Relaxed structures: Cm InGa3N4(010) [wurtzite (11-20)] on I-42d ZnSiAs2(100)

1 cell of InGa3N4(010) on 1 of ZnSiAs2(100), with [001] along [010]; the film is strained by +2.2% and −1.5% in the plane and +0.1% along its normal. The learned potential PET-MAD placed the film on the substrate, for up to three pairs of terminations. DFT then relaxed up to 6 Å on each side of the interface, with the rest of the substrate held and the rest of the film rigid, and the same atoms of each slab alone.

The interface (32 As, 42 Ga, 14 In, 56 N, 16 Si and 16 Zn atoms), relaxed in r2SCAN+rVV10:
176
Lattice="5.5918 0 0 0 10.9018 0 0 0 57.6" pbc="T T F"
As 1.087 0.588 6.54
As 4.821 9.709 6.693
Si 2.855 10.704 8.017
Zn 0.359 2.205 8.198
Si 0.398 8.126 8.171
Zn 2.111 6.354 8.331
As 4.31 6.88 9.34
As 4.02 1.402 9.354
As 1.393 4.137 9.367
As 1.541 9.562 9.611
Zn 5.534 0.068 10.805
Si 2.773 2.779 10.791
Si 5.543 5.436 10.765
Zn 2.883 8.112 10.899
As 4.194 4.088 12.138
As 1.468 1.363 12.208
As 1.327 6.814 12.208
As 4.194 9.539 12.279
Si 2.796 0 13.606
Zn 0 2.725 13.606
Zn 2.796 5.451 13.606
Si 0 8.176 13.606
As 1.398 9.539 14.934
As 4.123 1.363 15.004
As 4.264 6.814 15.004
As 1.398 4.088 15.075
Zn 0 0 16.402
Si 2.796 2.725 16.402
Si 0 5.451 16.402
Zn 2.796 8.176 16.402
As 4.194 4.088 17.73
As 1.468 1.363 17.8
As 1.327 6.814 17.8
As 4.194 9.539 17.871
Si 2.796 0 19.198
Zn 0 2.725 19.198
Zn 2.796 5.451 19.198
Si 0 8.176 19.198
As 1.398 9.539 20.526
As 4.123 1.363 20.596
As 4.264 6.814 20.596
As 1.398 4.088 20.667
Zn 0 0 21.994
Si 2.796 2.725 21.994
Si 0 5.451 21.994
Zn 2.796 8.176 21.994
As 4.236 4.041 23.306
As 1.466 1.327 23.407
As 1.325 6.826 23.394
As 4.162 9.624 23.454
Zn 2.83 5.412 24.699
Si 0.019 8.301 24.723
Si 2.806 0.039 24.883
Zn 5.491 2.601 24.854
As 4.235 6.941 25.978
As 1.592 3.793 26.109
As 1.386 9.595 26.211
As 3.949 1.377 26.462
Si 0.234 5.49 26.853
Zn 2.866 8.195 27.596
Zn 0.223 0.266 27.769
Si 1.98 2.159 27.956
As 4.38 4.477 28.26
As 1.302 6.631 28.449
In 4.782 2.258 29.493
N 2.499 2.731 29.571
N 3.295 8.462 29.567
N 4.941 0.115 29.695
Ga 2.487 4.807 29.774
Ga 4.912 7.408 29.763
N 4.418 5.473 29.973
Ga 3.253 10.27 29.987
In 2.079 7.515 31.156
N 2.026 0.05 31.329
Ga 1.852 2.072 31.295
N 0.1 2.88 31.304
Ga 0.184 10.214 31.303
Ga 5.555 4.809 31.442
N 0.081 8.246 31.366
N 1.812 5.378 31.478
In 4.724 2.026 32.946
N 2.73 2.747 32.917
N 2.983 8.311 32.907
N 4.799 10.791 32.943
Ga 2.83 4.728 32.981
N 4.66 5.511 33.027
Ga 4.75 7.546 32.954
Ga 2.915 10.246 33.002
N 1.926 0.043 34.583
Ga 1.922 2.074 34.584
N 0.174 2.876 34.584
Ga 0.071 4.825 34.583
N 1.96 5.341 34.583
In 1.96 7.487 34.584
N 5.559 8.202 34.584
Ga 0.068 10.178 34.583
In 4.756 2.036 36.217
N 2.763 2.751 36.216
Ga 2.863 4.727 36.216
N 4.721 5.494 36.216
Ga 4.718 7.525 36.216
N 2.969 8.327 36.217
Ga 2.867 10.275 36.215
N 4.756 10.792 36.216
N 1.926 0.043 37.849
Ga 1.922 2.074 37.849
N 0.174 2.876 37.849
Ga 0.071 4.825 37.848
N 1.96 5.341 37.849
In 1.96 7.487 37.85
N 5.559 8.202 37.849
Ga 0.068 10.178 37.848
In 4.756 2.036 39.482
N 2.763 2.751 39.482
Ga 2.863 4.727 39.481
N 4.721 5.494 39.481
Ga 4.718 7.525 39.482
N 2.969 8.327 39.482
Ga 2.867 10.275 39.481
N 4.756 10.792 39.481
N 1.926 0.043 41.114
Ga 1.922 2.074 41.114
N 0.174 2.876 41.114
Ga 0.071 4.825 41.113
N 1.96 5.341 41.114
In 1.96 7.487 41.115
N 5.559 8.202 41.114
Ga 0.068 10.178 41.114
In 4.756 2.036 42.748
N 2.763 2.751 42.747
Ga 2.863 4.727 42.746
N 4.721 5.494 42.746
Ga 4.718 7.525 42.747
N 2.969 8.327 42.747
Ga 2.867 10.275 42.746
N 4.756 10.792 42.747
N 1.926 0.043 44.379
Ga 1.922 2.074 44.38
N 0.174 2.876 44.38
Ga 0.071 4.825 44.379
N 1.96 5.341 44.379
In 1.96 7.487 44.38
N 5.559 8.202 44.38
Ga 0.068 10.178 44.379
In 4.756 2.036 46.013
N 2.763 2.751 46.012
Ga 2.863 4.727 46.012
N 4.721 5.494 46.012
Ga 4.718 7.525 46.012
N 2.969 8.327 46.012
Ga 2.867 10.275 46.011
N 4.756 10.792 46.012
N 1.927 0.036 47.609
Ga 1.906 2.074 47.62
Ga 0.089 4.81 47.605
N 1.975 5.35 47.626
N 5.558 8.205 47.649
Ga 0.08 10.18 47.595
N 0.142 2.858 47.69
In 1.973 7.496 47.671
N 4.726 10.823 49.206
N 2.745 2.793 49.26
Ga 2.905 4.767 49.283
N 4.754 5.497 49.271
Ga 4.742 7.549 49.333
Ga 2.878 10.271 49.259
In 4.704 2.051 49.395
N 2.976 8.319 49.37
Ga 0.302 4.649 50.617
Ga 0.261 10.101 50.577
N 1.871 0.127 50.727
Ga 1.705 1.973 50.654
N 1.995 5.378 50.856
In 1.846 7.413 50.914
N 5.573 8.309 50.914
N 0.127 2.864 51.064

The strained slab of Cm InGa3N4(010) [wurtzite (11-20)] alone (42 Ga, 14 In and 56 N atoms), relaxed in r2SCAN+rVV10:
112
Lattice="5.5918 0 0 0 10.9018 0 0 0 34.56" pbc="T T F"
N 2.931 8.322 6.512
In 4.666 1.968 6.638
N 2.798 2.857 6.678
N 4.792 10.832 6.729
N 4.67 5.582 6.852
Ga 4.506 7.429 6.923
Ga 3.064 4.648 7.006
Ga 3.102 10.104 6.968
Ga 1.954 2.103 8.248
N 0.187 2.874 8.199
In 1.911 7.509 8.179
N 1.959 0.059 8.313
Ga 0.089 4.824 8.315
N 5.547 8.257 8.319
Ga 0.113 10.23 8.298
N 1.933 5.384 8.371
In 4.775 2.058 9.898
N 2.768 2.766 9.934
N 2.942 8.321 9.886
Ga 2.879 4.741 9.98
N 4.728 5.497 9.971
Ga 4.705 7.538 9.954
Ga 2.892 10.272 9.971
N 4.774 10.815 9.957
N 1.93 0.055 11.565
Ga 1.927 2.086 11.565
N 0.178 2.889 11.565
Ga 0.076 4.837 11.564
N 1.965 5.354 11.565
In 1.965 7.499 11.566
N 5.564 8.214 11.565
Ga 0.072 10.19 11.565
In 4.761 2.048 13.198
N 2.768 2.763 13.198
Ga 2.868 4.739 13.197
N 4.726 5.506 13.197
Ga 4.723 7.537 13.198
N 2.974 8.339 13.198
Ga 2.872 10.288 13.197
N 4.761 10.804 13.197
N 1.93 0.055 14.83
Ga 1.927 2.086 14.83
N 0.178 2.889 14.831
Ga 0.076 4.837 14.829
N 1.965 5.354 14.83
In 1.965 7.499 14.831
N 5.564 8.214 14.83
Ga 0.072 10.19 14.83
In 4.761 2.048 16.464
N 2.768 2.763 16.463
Ga 2.868 4.739 16.462
N 4.726 5.506 16.462
Ga 4.723 7.537 16.463
N 2.974 8.339 16.463
Ga 2.872 10.288 16.462
N 4.761 10.804 16.463
N 1.93 0.055 18.095
Ga 1.927 2.086 18.096
N 0.178 2.889 18.096
Ga 0.076 4.837 18.095
N 1.965 5.354 18.095
In 1.965 7.499 18.096
N 5.564 8.214 18.096
Ga 0.072 10.19 18.095
In 4.761 2.048 19.729
N 2.768 2.763 19.728
Ga 2.868 4.739 19.728
N 4.726 5.506 19.728
Ga 4.723 7.537 19.728
N 2.974 8.339 19.729
Ga 2.872 10.288 19.727
N 4.761 10.804 19.728
N 1.93 0.055 21.36
Ga 1.927 2.086 21.361
N 0.178 2.889 21.361
Ga 0.076 4.837 21.36
N 1.965 5.354 21.36
In 1.965 7.499 21.361
N 5.564 8.214 21.361
Ga 0.072 10.19 21.36
In 4.761 2.048 22.994
N 2.768 2.763 22.993
Ga 2.868 4.739 22.993
N 4.726 5.506 22.993
Ga 4.723 7.537 22.993
N 2.974 8.339 22.994
Ga 2.872 10.288 22.992
N 4.761 10.804 22.993
N 1.932 0.048 24.59
Ga 1.911 2.087 24.602
Ga 0.094 4.822 24.586
N 1.979 5.362 24.608
N 5.562 8.217 24.631
Ga 0.084 10.192 24.576
N 0.147 2.87 24.671
In 1.978 7.508 24.653
N 2.749 2.805 26.242
Ga 2.883 10.283 26.24
N 4.731 10.835 26.187
Ga 2.909 4.779 26.264
N 4.759 5.509 26.252
Ga 4.747 7.561 26.314
In 4.709 2.063 26.377
N 2.98 8.331 26.351
Ga 1.709 1.985 27.635
Ga 0.307 4.661 27.598
Ga 0.266 10.113 27.558
N 1.876 0.139 27.708
N 1.999 5.39 27.837
In 1.851 7.426 27.895
N 5.578 8.321 27.895
N 0.132 2.876 28.046
